Relaxed structures from a DFT study of Sn on Si's site next to a vacancy of Si in Si (Fd-3m)

They can include metastable forms and reference structures, such as a clean host or a free molecule. Learned potentials proposed many of the starting structures, and made any amorphous part.

A periodic cell (Si214Sn, net moment 2 μB), relaxed in HSE06:
215
Lattice="16.3327 0 0 0 0 16.3327 0 -16.3327 0" pbc="T T T"
Sn -0.001 -0.001 -0.001
Si 3.32 -13.013 0.646
Si 6.119 -15.659 0.673
Si 11.573 -15.646 0.687
Si 8.842 -12.931 0.679
Si 14.26 -12.911 0.679
Si 0.673 -10.214 0.673
Si 6.099 -10.233 0.67
Si 11.56 -10.198 0.678
Si 3.402 -7.491 0.679
Si 8.853 -7.479 0.678
Si 14.293 -7.483 0.682
Si 0.687 -4.76 0.687
Si 6.135 -4.773 0.678
Si 11.612 -4.721 0.687
Si 3.422 -2.073 0.679
Si 8.85 -2.039 0.682
Si 14.384 -1.948 0.761
Si 15.572 -14.384 1.948
Si 1.948 -0.761 1.948
Si 4.726 -14.315 2.017
Si 10.204 -14.29 2.043
Si 2.017 -11.607 2.017
Si 7.468 -11.581 2.036
Si 12.913 -11.552 2.049
Si 4.752 -8.865 2.036
Si 10.199 -8.847 2.044
Si 15.651 -8.85 2.039
Si 2.043 -6.129 2.043
Si 7.486 -6.134 2.044
Si 12.93 -6.126 2.045
Si 4.781 -3.419 2.049
Si 10.207 -3.403 2.045
Si 7.483 -0.682 2.039
Si 15.653 -3.422 2.073
Si 12.911 -0.679 2.073
Si 3.32 -15.687 3.319
Si 0.646 -13.013 3.319
Si 8.841 -15.653 3.402
Si 14.26 -15.654 3.422
Si 6.096 -12.949 3.384
Si 11.562 -12.928 3.405
Si 3.384 -10.237 3.384
Si 8.833 -10.215 3.397
Si 14.287 -10.207 3.403
Si 0.679 -7.491 3.402
Si 6.118 -7.5 3.397
Si 11.564 -7.488 3.404
Si 3.405 -4.771 3.405
Si 8.845 -4.769 3.404
Si 14.283 -4.781 3.419
Si 0.679 -2.073 3.422
Si 6.126 -2.045 3.403
Si 11.552 -2.049 3.419
Si 2.017 -14.315 4.726
Si 15.645 -11.612 4.721
Si 4.721 -0.688 4.721
Si 7.468 -14.296 4.752
Si 12.913 -14.283 4.78
Si 4.752 -11.58 4.752
Si 10.197 -11.57 4.763
Si 2.037 -8.865 4.752
Si 7.481 -8.852 4.762
Si 12.929 -8.845 4.769
Si 4.763 -6.136 4.763
Si 10.209 -6.124 4.77
Si 15.654 -6.135 4.773
Si 2.049 -3.419 4.78
Si 7.488 -3.404 4.769
Si 12.928 -3.405 4.771
Si 10.198 -0.679 4.773
Si 15.646 -0.687 4.76
Si 0.673 -15.659 6.119
Si 6.099 -15.662 6.099
Si 11.56 -15.654 6.134
Si 3.384 -12.948 6.095
Si 8.833 -12.936 6.117
Si 14.287 -12.93 6.126
Si 0.671 -10.233 6.099
Si 6.116 -10.216 6.116
Si 11.563 -10.209 6.124
Si 3.397 -7.5 6.117
Si 8.844 -7.489 6.125
Si 14.289 -7.486 6.134
Si 0.679 -4.773 6.134
Si 6.124 -4.77 6.124
Si 11.57 -4.763 6.136
Si 3.403 -2.045 6.126
Si 8.847 -2.044 6.134
Si 14.29 -2.043 6.129
Si 4.752 -14.296 7.467
Si 10.199 -14.289 7.486
Si 15.651 -14.293 7.483
Si 2.037 -11.581 7.467
Si 7.481 -11.57 7.481
Si 12.929 -11.564 7.487
Si 4.763 -8.852 7.481
Si 15.655 -8.853 7.479
Si 10.208 -8.844 7.488
Si 2.044 -6.134 7.486
Si 7.489 -6.125 7.488
Si 12.936 -6.118 7.5
Si 4.769 -3.404 7.487
Si 10.215 -3.397 7.5
Si 15.653 -3.402 7.491
Si 2.04 -0.682 7.483
Si 7.479 -0.678 7.479
Si 12.931 -0.679 7.491
Si 3.402 -15.653 8.841
Si 14.293 -15.651 8.85
Si 0.679 -12.931 8.841
Si 6.118 -12.936 8.833
Si 11.564 -12.929 8.845
Si 3.397 -10.215 8.833
Si 8.844 -10.208 8.844
Si 14.289 -10.198 8.846
Si 6.125 -7.489 8.844
Si 3.404 -4.769 8.845
Si 0.682 -2.039 8.85
Si 6.134 -2.044 8.846
Si 8.853 -15.655 8.853
Si 0.678 -7.479 8.853
Si 11.57 -7.481 8.852
Si 8.852 -4.763 8.852
Si 14.296 -4.752 8.865
Si 11.581 -2.037 8.865
Si 2.043 -14.29 10.203
Si 7.486 -14.289 10.198
Si 12.93 -14.287 10.207
Si 4.763 -11.57 10.197
Si 10.209 -11.563 10.208
Si 15.654 -11.56 10.198
Si 2.044 -8.846 10.198
Si 7.489 -8.844 10.208
Si 12.936 -8.833 10.215
Si 4.77 -6.124 10.208
Si 10.216 -6.116 10.216
Si 15.662 -6.099 10.233
Si 2.045 -3.403 10.207
Si 7.5 -3.397 10.215
Si 12.949 -3.384 10.237
Si 4.773 -0.679 10.198
Si 10.234 -0.67 10.233
Si 15.659 -0.673 10.214
Si 6.135 -15.654 11.56
Si 0.687 -15.646 11.573
Si 11.612 -15.645 11.612
Si 3.405 -12.928 11.562
Si 8.845 -12.929 11.564
Si 14.283 -12.913 11.552
Si 0.679 -10.198 11.56
Si 6.124 -10.208 11.563
Si 11.57 -10.197 11.569
Si 3.404 -7.487 11.564
Si 8.852 -7.481 11.57
Si 14.296 -7.468 11.581
Si 6.136 -4.763 11.569
Si 11.58 -4.752 11.58
Si 0.688 -4.721 11.612
Si 3.419 -2.049 11.552
Si 8.865 -2.037 11.581
Si 14.315 -2.017 11.607
Si 4.781 -14.283 12.913
Si 10.207 -14.287 12.929
Si 15.654 -14.26 12.91
Si 2.049 -11.552 12.913
Si 7.488 -11.564 12.929
Si 12.928 -11.562 12.928
Si 4.769 -8.845 12.929
Si 10.215 -8.833 12.936
Si 15.653 -8.841 12.931
Si 2.045 -6.126 12.929
Si 7.5 -6.118 12.936
Si 12.949 -6.095 12.948
Si 4.771 -3.405 12.928
Si 10.237 -3.384 12.948
Si 2.073 -0.679 12.91
Si 7.491 -0.679 12.931
Si 15.687 -3.319 13.013
Si 13.013 -0.646 13.013
Si 3.422 -15.653 14.26
Si 8.85 -15.651 14.293
Si 0.679 -12.911 14.26
Si 6.126 -12.93 14.287
Si 11.552 -12.913 14.283
Si 3.403 -10.207 14.287
Si 8.847 -10.198 14.289
Si 14.29 -10.203 14.29
Si 0.682 -7.483 14.293
Si 6.134 -7.486 14.289
Si 11.581 -7.468 14.296
Si 3.419 -4.781 14.283
Si 8.865 -4.752 14.296
Si 14.315 -4.726 14.315
Si 6.129 -2.043 14.29
Si 11.607 -2.017 14.315
Si 14.384 -15.571 14.384
Si 0.762 -1.948 14.384
Si 1.948 -14.384 15.571
Si 4.721 -11.612 15.645
Si 15.646 -11.573 15.646
Si 4.76 -0.687 15.646
Si 7.483 -14.293 15.651
Si 12.91 -14.26 15.653
Si 10.198 -11.56 15.654
Si 7.479 -8.853 15.654
Si 2.039 -8.85 15.651
Si 12.931 -8.841 15.653
Si 4.773 -6.135 15.654
Si 10.233 -6.099 15.662
Si 15.659 -6.119 15.659
Si 2.073 -3.422 15.653
Si 7.491 -3.402 15.653
Si 13.013 -3.32 15.687
Si 10.214 -0.673 15.659

A periodic cell (Si214Sn, charge -2), relaxed in HSE06:
215
Lattice="16.3327 0 0 0 0 16.3327 0 -16.3327 0" pbc="T T T"
Si 0.682 -15.656 0.674
Si 11.585 -15.659 0.657
Si 6.138 -15.65 0.682
Si 3.404 -12.925 0.682
Si 8.854 -12.933 0.673
Si 14.298 -12.946 0.657
Si 0.677 -10.214 0.674
Si 6.124 -10.205 0.683
Si 11.571 -10.215 0.673
Si 3.395 -7.476 0.697
Si 8.844 -7.485 0.683
Si 14.289 -7.499 0.683
Si 0.679 -4.761 0.685
Si 6.115 -4.756 0.697
Si 11.564 -4.764 0.682
Si 3.399 -2.04 0.685
Si 8.853 -2.038 0.674
Si 14.295 -2.043 0.674
Si 4.769 -14.29 2.04
Si 10.218 -14.299 2.024
Si 15.654 -14.294 2.037
Si 2.044 -11.556 2.039
Si 7.489 -11.57 2.038
Si 12.938 -11.579 2.024
Si 4.761 -8.84 2.048
Si 10.209 -8.85 2.038
Si 15.655 -8.84 2.048
Si 7.479 -6.122 2.048
Si 12.929 -6.13 2.04
Si 10.195 -3.405 2.039
Si 15.651 -3.399 2.047
Si 2.038 -0.679 2.047
Si 7.479 -0.684 2.048
Si 12.933 -0.682 2.037
Si 2.035 -6.109 2.064
Si 4.748 -3.395 2.064
Si 14.294 -15.655 3.406
Si 3.403 -15.646 3.404
Si 8.845 -15.65 3.389
Si 0.681 -12.916 3.388
Si 6.123 -12.923 3.404
Si 11.573 -12.933 3.39
Si 3.395 -10.191 3.413
Si 8.844 -10.205 3.403
Si 14.289 -10.206 3.39
Si 0.665 -7.458 3.43
Si 6.113 -7.473 3.415
Si 11.562 -7.484 3.404
Si 8.83 -4.756 3.413
Si 14.285 -4.764 3.404
Si 3.375 -4.736 3.443
Si 0.67 -2.031 3.417
Si 6.097 -2.026 3.43
Si 11.555 -2.042 3.388
Si 2.041 -14.272 4.743
Si 15.652 -11.554 4.749
Si 12.911 -3.402 4.743
Si 10.194 -0.68 4.749
Si 7.487 -14.29 4.758
Si 12.928 -14.289 4.759
Si 4.76 -11.557 4.767
Si 10.21 -11.571 4.756
Si 2.035 -8.824 4.78
Si 7.479 -8.84 4.766
Si 12.929 -8.848 4.758
Si 4.747 -6.108 4.78
Si 10.196 -6.121 4.767
Si 15.65 -6.076 4.812
Si 2.01 -3.371 4.822
Si 7.463 -3.395 4.78
Si 4.715 -0.678 4.812
Si 15.647 -0.675 4.786
Si 11.549 -15.653 6.105
Si 0.698 -15.616 6.112
Si 6.124 -15.646 6.124
Si 3.405 -12.925 6.122
Si 8.846 -12.925 6.124
Si 14.292 -12.91 6.105
Si 0.679 -10.203 6.128
Si 6.115 -10.191 6.132
Si 11.564 -10.207 6.124
Si 8.83 -7.476 6.132
Si 14.285 -7.484 6.124
Si 11.564 -4.766 6.122
Si 14.255 -2.058 6.112
Si 8.842 -2.04 6.128
Si 3.375 -7.445 6.152
Si 0.618 -4.663 6.225
Si 6.085 -4.736 6.152
Si 3.302 -1.979 6.225
Si 15.635 -14.278 7.45
Si 12.917 -0.664 7.45
Si 4.784 -14.272 7.486
Si 10.209 -14.291 7.48
Si 2.038 -11.572 7.489
Si 7.488 -11.556 7.483
Si 12.93 -11.57 7.48
Si 4.748 -8.824 7.493
Si 10.195 -8.849 7.483
Si 15.651 -8.841 7.49
Si 2.01 -6.067 7.517
Si 7.463 -6.109 7.493
Si 12.911 -6.145 7.486
Si 4.706 -3.371 7.517
Si 10.211 -3.399 7.489
Si 7.48 -0.679 7.49
Si 15.582 -3.271 7.617
Si 1.91 -0.61 7.617
Si 14.423 -15.784 8.776
Si 8.853 -15.656 8.846
Si 3.415 -15.616 8.83
Si 0.686 -12.953 8.841
Si 11.618 -12.979 8.845
Si 6.139 -12.916 8.846
Si 3.4 -10.203 8.848
Si 8.853 -10.214 8.85
Si 14.295 -10.214 8.846
Si 11.555 -7.5 8.846
Si 8.842 -4.761 8.848
Si 14.255 -4.776 8.83
Si 11.592 -2.047 8.841
Si 0.67 -7.471 8.857
Si 6.097 -7.458 8.862
Si 3.302 -4.663 8.91
Si 6.11 -2.031 8.857
Sn 0 -1.361 9.527
Si 13.031 -14.392 10.145
Si 2.078 -14.278 10.225
Si 7.49 -14.294 10.206
Si 4.778 -11.554 10.208
Si 10.236 -11.597 10.192
Si 15.663 -11.584 10.197
Si 12.933 -8.851 10.206
Si 2.038 -8.841 10.209
Si 7.479 -8.84 10.205
Si 4.715 -6.076 10.21
Si 10.193 -6.139 10.208
Si 15.647 -6.102 10.213
Si 7.48 -3.399 10.209
Si 12.918 -3.439 10.225
Si 4.741 -0.675 10.213
Si 10.223 -0.691 10.197
Si 1.91 -3.271 10.278
Si 0.751 -15.784 11.437
Si 14.423 -2.112 11.437
Si 11.627 -15.684 11.537
Si 14.323 -12.988 11.537
Si 6.122 -15.655 11.566
Si 3.422 -12.91 11.568
Si 8.87 -12.946 11.562
Si 0.682 -10.214 11.565
Si 6.138 -10.206 11.571
Si 11.585 -10.231 11.562
Si 3.403 -7.484 11.575
Si 8.845 -7.499 11.571
Si 14.294 -7.483 11.566
Si 0.697 -4.776 11.605
Si 6.124 -4.764 11.575
Si 11.549 -4.783 11.568
Si 3.415 -2.058 11.605
Si 8.853 -2.043 11.565
Si 15.715 -14.392 12.829
Si 13.031 -0.744 12.829
Si 4.768 -14.289 12.932
Si 10.248 -14.319 12.902
Si 2.048 -11.57 12.93
Si 7.503 -11.579 12.922
Si 12.958 -11.609 12.902
Si 10.218 -8.864 12.922
Si 15.654 -8.851 12.927
Si 4.769 -8.848 12.931
Si 2.041 -6.145 12.949
Si 7.487 -6.13 12.931
Si 12.928 -6.129 12.932
Si 4.784 -3.402 12.949
Si 10.209 -3.409 12.93
Si 15.635 -3.439 12.942
Si 2.078 -0.664 12.943
Si 7.49 -0.682 12.927
Si 14.322 -15.684 14.233
Si 0.683 -12.979 14.242
Si 11.618 -2.044 14.242
Si 3.422 -15.653 14.311
Si 8.87 -15.659 14.275
Si 6.137 -12.933 14.287
Si 11.585 -12.946 14.275
Si 3.403 -10.207 14.296
Si 8.854 -10.215 14.289
Si 14.298 -10.231 14.275
Si 0.681 -7.5 14.305
Si 6.123 -7.484 14.298
Si 11.572 -7.498 14.287
Si 3.405 -4.766 14.296
Si 8.846 -4.764 14.296
Si 14.292 -4.783 14.311
Si 0.686 -2.047 14.268
Si 6.139 -2.042 14.305
Si 7.503 -14.299 15.642
Si 12.958 -14.319 15.612
Si 10.22 -11.581 15.64
Si 15.668 -11.597 15.624
Si 12.938 -8.864 15.642
Si 2.038 -3.399 15.649
Si 10.236 -0.696 15.624
Si 15.663 -0.691 15.637
Si 2.048 -14.291 15.651
Si 4.771 -11.571 15.65
Si 2.044 -8.849 15.665
Si 7.489 -8.85 15.651
Si 4.76 -6.121 15.664
Si 10.21 -6.132 15.65
Si 15.652 -6.139 15.666
Si 7.488 -3.405 15.665
Si 12.93 -3.409 15.651
Si 4.778 -0.68 15.666

A periodic cell (Si214Sn, charge -1, net moment 1 μB), relaxed in HSE06:
215
Lattice="16.3327 0 0 0 0 16.3327 0 -16.3327 0" pbc="T T T"
Si 0.682 -15.656 0.684
Si 6.128 -15.651 0.679
Si 11.58 -15.659 0.695
Si 3.404 -12.92 0.678
Si 8.85 -12.931 0.682
Si 14.299 -12.94 0.696
Si 0.684 -10.202 0.674
Si 6.122 -10.202 0.674
Si 11.569 -10.212 0.684
Si 3.395 -7.471 0.659
Si 8.839 -7.485 0.676
Si 14.291 -7.492 0.684
Si 0.679 -4.761 0.675
Si 6.108 -4.758 0.66
Si 11.557 -4.767 0.686
Si 3.398 -2.041 0.675
Si 8.842 -2.044 0.672
Si 14.294 -2.044 0.685
Si 4.764 -14.285 2.037
Si 10.216 -14.292 2.045
Si 2.039 -11.575 2.048
Si 7.486 -11.565 2.037
Si 12.933 -11.575 2.047
Si 15.651 -8.857 2.044
Si 4.756 -8.837 2.025
Si 10.205 -8.846 2.039
Si 2.041 -6.121 2.038
Si 7.475 -6.118 2.027
Si 12.927 -6.126 2.043
Si 4.761 -3.4 2.037
Si 10.213 -3.4 2.049
Si 15.657 -3.403 2.047
Si 2.044 -0.683 2.046
Si 7.498 -0.677 2.035
Si 15.66 -14.306 2.062
Si 12.947 -0.686 2.062
Si 8.862 -15.657 3.407
Si 14.316 -15.676 3.439
Si 3.409 -15.649 3.401
Si 0.696 -12.957 3.43
Si 6.131 -12.929 3.401
Si 11.581 -12.94 3.412
Si 3.404 -10.205 3.392
Si 8.85 -10.21 3.403
Si 14.299 -10.224 3.412
Si 0.682 -7.493 3.395
Si 6.121 -7.483 3.392
Si 11.571 -7.493 3.405
Si 3.4 -4.76 3.404
Si 8.847 -4.766 3.392
Si 14.293 -4.767 3.405
Si 11.596 -2.053 3.427
Si 0.69 -2.049 3.415
Si 6.139 -2.04 3.386
Si 4.788 -0.674 4.739
Si 2.046 -14.339 4.811
Si 7.5 -14.29 4.762
Si 12.945 -14.304 4.776
Si 4.764 -11.565 4.757
Si 10.216 -11.573 4.765
Si 15.66 -11.59 4.778
Si 2.041 -8.854 4.757
Si 12.935 -8.857 4.767
Si 7.484 -8.844 4.757
Si 4.764 -6.124 4.759
Si 10.206 -6.126 4.758
Si 15.652 -6.135 4.754
Si 2.053 -3.4 4.782
Si 7.498 -3.4 4.75
Si 12.974 -3.407 4.809
Si 10.228 -0.685 4.774
Si 15.684 -0.706 4.815
Si 11.6 -15.672 6.144
Si 6.135 -15.646 6.118
Si 14.316 -12.966 6.148
Si 3.409 -12.929 6.122
Si 8.862 -12.935 6.129
Si 0.682 -10.212 6.128
Si 6.128 -10.206 6.123
Si 11.58 -10.222 6.132
Si 3.403 -7.495 6.115
Si 8.849 -7.491 6.123
Si 14.291 -7.49 6.125
Si 0.677 -4.782 6.121
Si 6.145 -4.766 6.106
Si 11.569 -4.769 6.125
Si 3.442 -2.017 6.106
Si 8.853 -2.042 6.124
Si 0.741 -15.751 6.223
Si 14.376 -2.084 6.215
Si 4.787 -3.398 7.445
Si 4.788 -14.266 7.479
Si 10.228 -14.301 7.49
Si 15.684 -14.343 7.511
Si 2.044 -11.574 7.488
Si 7.498 -11.563 7.482
Si 12.947 -11.589 7.491
Si 10.208 -8.857 7.483
Si 4.762 -8.844 7.482
Si 15.655 -8.845 7.489
Si 2.045 -6.128 7.467
Si 7.486 -6.124 7.481
Si 12.91 -6.144 7.483
Si 10.211 -3.404 7.488
Si 7.491 -0.677 7.482
Si 12.969 -0.706 7.511
Si 15.739 -3.475 7.606
Si 2.116 -0.809 7.614
Si 8.853 -15.652 8.847
Si 3.442 -15.633 8.822
Si 6.139 -12.914 8.845
Si 3.398 -10.203 8.846
Si 8.842 -10.2 8.849
Si 14.294 -10.213 8.849
Si 0.67 -7.468 8.849
Si 11.557 -7.499 8.849
Si 6.081 -7.44 8.842
Si 8.844 -4.762 8.845
Si 3.316 -4.643 8.775
Si 6.121 -2.032 8.837
Si 14.376 -15.742 8.889
Si 11.596 -12.955 8.858
Si 0.69 -12.942 8.854
Si 14.268 -4.805 8.851
Si 11.576 -2.051 8.856
Sn 1.36 -2.721 9.526
Si 2.053 -14.309 10.205
Si 7.498 -14.278 10.205
Si 12.974 -14.336 10.212
Si 4.761 -11.564 10.205
Si 10.213 -11.577 10.205
Si 15.657 -11.574 10.208
Si 12.916 -8.863 10.209
Si 2.033 -8.835 10.2
Si 7.459 -8.822 10.196
Si 10.202 -6.125 10.207
Si 15.613 -6.144 10.232
Si 4.679 -6.035 10.166
Si 7.479 -3.394 10.199
Si 12.934 -3.412 10.217
Si 10.211 -0.683 10.209
Si 4.787 -0.64 10.204
Si 15.739 -0.801 10.28
Si 0.607 -4.635 11.44
Si 3.315 -1.97 11.448
Si 3.371 -7.434 11.544
Si 6.086 -4.739 11.544
Si 11.569 -15.653 11.574
Si 0.678 -15.649 11.587
Si 6.145 -15.633 11.571
Si 3.4 -12.932 11.565
Si 8.847 -12.92 11.571
Si 14.293 -12.933 11.572
Si 0.679 -10.203 11.566
Si 6.109 -10.188 11.563
Si 11.557 -10.214 11.572
Si 8.827 -7.475 11.564
Si 14.267 -7.51 11.576
Si 11.564 -4.767 11.572
Si 8.844 -2.04 11.567
Si 14.268 -2.046 11.609
Si 1.982 -6.026 12.831
Si 4.679 -3.36 12.84
Si 4.764 -14.287 12.929
Si 10.206 -14.286 12.931
Si 15.652 -14.282 12.94
Si 2.041 -11.565 12.926
Si 7.475 -11.554 12.923
Si 12.927 -11.571 12.931
Si 4.739 -8.811 12.906
Si 10.193 -8.842 12.925
Si 15.646 -8.848 12.933
Si 7.455 -6.105 12.91
Si 12.921 -6.131 12.936
Si 10.202 -3.402 12.93
Si 15.614 -3.427 12.948
Si 2.045 -0.662 12.933
Si 7.486 -0.676 12.929
Si 12.91 -0.678 12.949
Si 0.677 -7.438 14.243
Si 3.371 -4.739 14.239
Si 6.081 -2.037 14.245
Si 8.849 -15.651 14.296
Si 14.291 -15.653 14.295
Si 3.403 -15.642 14.3
Si 0.682 -12.923 14.298
Si 6.121 -12.92 14.288
Si 11.571 -12.933 14.298
Si 3.395 -10.187 14.276
Si 8.839 -10.204 14.29
Si 14.291 -10.212 14.297
Si 6.11 -7.473 14.278
Si 11.556 -7.487 14.292
Si 8.827 -4.759 14.281
Si 14.267 -4.771 14.315
Si 0.67 -2.044 14.272
Si 11.557 -2.044 14.304
Si 7.484 -14.284 15.649
Si 4.756 -11.553 15.642
Si 2.027 -8.82 15.625
Si 7.475 -8.837 15.642
Si 4.739 -6.101 15.616
Si 10.193 -6.12 15.647
Si 2.033 -3.395 15.639
Si 7.459 -3.391 15.627
Si 4.762 -0.677 15.649
Si 2.041 -14.285 15.659
Si 12.935 -14.294 15.662
Si 10.205 -11.567 15.651
Si 15.651 -11.572 15.662
Si 12.924 -8.848 15.653
Si 15.646 -6.128 15.653
Si 12.916 -3.404 15.668
Si 10.208 -0.678 15.662
Si 15.655 -0.684 15.65

A periodic cell (Si214Sn, charge +1, net moment 1 μB), relaxed in HSE06:
215
Lattice="16.3327 0 0 0 0 16.3327 0 -16.3327 0" pbc="T T T"
Si 3.326 -13.007 0.648
Si 6.122 -15.657 0.674
Si 11.567 -15.653 0.69
Si 8.842 -12.931 0.679
Si 14.273 -12.915 0.666
Si 0.676 -10.211 0.674
Si 6.101 -10.232 0.671
Si 11.566 -10.203 0.676
Si 3.401 -7.491 0.679
Si 8.853 -7.48 0.677
Si 14.292 -7.484 0.682
Si 0.68 -4.765 0.69
Si 6.13 -4.767 0.676
Si 11.608 -4.725 0.689
Si 3.417 -2.06 0.666
Si 8.849 -2.041 0.682
Si 14.375 -1.957 0.76
Si 15.567 -14.372 1.981
Si 4.733 -14.31 2.016
Si 10.201 -14.29 2.043
Si 2.023 -11.6 2.016
Si 7.469 -11.579 2.036
Si 4.754 -8.863 2.036
Si 10.2 -8.85 2.044
Si 15.652 -8.849 2.038
Si 2.042 -6.131 2.043
Si 7.483 -6.132 2.044
Si 12.927 -6.128 2.045
Si 10.205 -3.405 2.045
Si 1.961 -0.766 1.981
Si 7.484 -0.681 2.038
Si 12.919 -11.559 2.052
Si 4.774 -3.413 2.052
Si 15.647 -3.428 2.073
Si 12.905 -0.686 2.073
Si 3.326 -15.67 3.328
Si 0.663 -13.006 3.328
Si 8.841 -15.654 3.402
Si 14.258 -15.671 3.426
Si 6.099 -12.945 3.386
Si 11.563 -12.931 3.402
Si 3.388 -10.233 3.386
Si 8.834 -10.215 3.396
Si 14.291 -10.208 3.401
Si 0.679 -7.492 3.402
Si 6.117 -7.498 3.396
Si 11.563 -7.49 3.403
Si 3.402 -4.77 3.402
Si 8.843 -4.77 3.403
Si 14.277 -4.785 3.423
Si 0.662 -2.075 3.426
Si 11.548 -2.056 3.423
Si 6.125 -2.042 3.401
Si 2.022 -14.311 4.74
Si 15.643 -11.609 4.724
Si 4.724 -0.69 4.724
Si 7.47 -14.295 4.752
Si 12.914 -14.28 4.78
Si 4.755 -11.578 4.753
Si 10.198 -11.569 4.762
Si 2.038 -8.863 4.752
Si 7.482 -8.851 4.762
Si 12.928 -8.847 4.767
Si 4.763 -6.134 4.762
Si 10.207 -6.126 4.769
Si 15.653 -6.136 4.773
Si 2.053 -3.419 4.78
Si 7.485 -3.404 4.767
Si 12.925 -3.408 4.774
Si 10.196 -0.679 4.773
Si 15.643 -0.689 4.774
Si 0.674 -15.658 6.124
Si 6.101 -15.658 6.1
Si 11.562 -15.658 6.132
Si 3.39 -12.942 6.102
Si 8.835 -12.936 6.117
Si 14.29 -12.931 6.126
Si 0.675 -10.232 6.1
Si 6.118 -10.214 6.116
Si 11.564 -10.21 6.123
Si 3.397 -7.497 6.117
Si 8.844 -7.489 6.125
Si 14.288 -7.489 6.134
Si 0.675 -4.771 6.132
Si 6.123 -4.769 6.123
Si 11.566 -4.767 6.136
Si 3.401 -2.043 6.126
Si 8.843 -2.045 6.134
Si 14.285 -2.048 6.135
Si 4.756 -14.294 7.47
Si 10.201 -14.288 7.484
Si 15.651 -14.292 7.485
Si 2.039 -11.577 7.47
Si 7.483 -11.569 7.48
Si 12.929 -11.565 7.487
Si 15.655 -8.855 7.48
Si 4.764 -8.849 7.48
Si 10.208 -8.845 7.488
Si 2.044 -6.131 7.484
Si 7.488 -6.124 7.488
Si 12.934 -6.121 7.498
Si 4.768 -3.404 7.487
Si 10.211 -3.399 7.498
Si 15.652 -3.404 7.492
Si 2.041 -0.681 7.485
Si 7.478 -0.678 7.48
Si 12.928 -0.681 7.492
Si 3.404 -15.652 8.839
Si 14.292 -15.651 8.847
Si 0.681 -12.928 8.839
Si 6.122 -12.933 8.834
Si 11.565 -12.929 8.844
Si 3.399 -10.211 8.834
Si 8.845 -10.208 8.844
Si 14.289 -10.201 8.848
Si 6.125 -7.487 8.844
Si 3.404 -4.768 8.844
Si 0.682 -2.04 8.847
Si 6.132 -2.044 8.848
Si 8.855 -15.654 8.852
Si 0.678 -7.478 8.852
Si 11.569 -7.483 8.852
Si 8.85 -4.764 8.852
Si 14.294 -4.756 8.862
Si 11.577 -2.039 8.862
Si 2.048 -14.284 10.197
Si 7.49 -14.287 10.198
Si 12.931 -14.289 10.206
Si 4.767 -11.566 10.195
Si 10.21 -11.564 10.208
Si 15.658 -11.561 10.2
Si 2.045 -8.843 10.198
Si 7.489 -8.843 10.207
Si 12.936 -8.835 10.215
Si 4.769 -6.123 10.208
Si 10.215 -6.118 10.215
Si 15.658 -6.101 10.232
Si 2.043 -3.401 10.206
Si 7.498 -3.397 10.215
Si 12.943 -3.39 10.23
Si 4.771 -0.675 10.2
Si 10.232 -0.674 10.232
Si 15.659 -0.674 10.208
Si 6.137 -15.653 11.559
Si 0.69 -15.643 11.558
Si 11.61 -15.643 11.607
Si 3.408 -12.925 11.558
Si 8.848 -12.928 11.564
Si 14.281 -12.914 11.552
Si 0.68 -10.196 11.559
Si 6.126 -10.206 11.563
Si 11.57 -10.198 11.569
Si 3.405 -7.485 11.564
Si 8.851 -7.482 11.57
Si 14.295 -7.47 11.58
Si 6.135 -4.763 11.569
Si 11.578 -4.755 11.579
Si 0.69 -4.723 11.607
Si 3.419 -2.052 11.552
Si 8.863 -2.038 11.58
Si 14.311 -2.022 11.592
Si 4.785 -14.276 12.909
Si 10.208 -14.29 12.931
Si 15.671 -14.258 12.906
Si 7.49 -11.563 12.928
Si 12.931 -11.562 12.93
Si 2.056 -11.548 12.909
Si 4.77 -8.842 12.928
Si 10.216 -8.834 12.935
Si 15.654 -8.841 12.929
Si 2.042 -6.124 12.931
Si 7.499 -6.117 12.935
Si 12.945 -6.099 12.945
Si 4.77 -3.402 12.93
Si 10.234 -3.388 12.945
Si 2.075 -0.662 12.906
Si 7.492 -0.678 12.929
Si 15.67 -3.326 13.004
Si 13.007 -0.662 13.004
Si 8.849 -15.651 14.293
Si 3.428 -15.647 14.259
Si 0.686 -12.905 14.259
Si 6.128 -12.927 14.287
Si 11.559 -12.919 14.28
Si 3.405 -10.204 14.287
Si 8.85 -10.2 14.288
Si 14.29 -10.201 14.288
Si 0.681 -7.484 14.293
Si 6.133 -7.483 14.288
Si 11.579 -7.469 14.296
Si 3.414 -4.774 14.28
Si 8.864 -4.753 14.296
Si 14.31 -4.732 14.315
Si 6.132 -2.042 14.288
Si 11.6 -2.023 14.315
Si 14.372 -15.567 14.351
Si 0.766 -1.961 14.351
Si 1.958 -14.375 15.572
Si 7.484 -14.292 15.649
Si 4.725 -11.608 15.642
Si 15.653 -11.567 15.641
Si 2.041 -8.849 15.649
Si 4.766 -0.68 15.641
Si 12.915 -14.272 15.665
Si 10.203 -11.565 15.656
Si 7.48 -8.853 15.654
Si 12.931 -8.841 15.652
Si 4.767 -6.13 15.656
Si 10.232 -6.101 15.661
Si 15.657 -6.122 15.658
Si 2.06 -3.417 15.665
Si 7.491 -3.401 15.652
Si 13.007 -3.325 15.684
Si 10.211 -0.676 15.658
Sn 16.331 -0.002 16.331
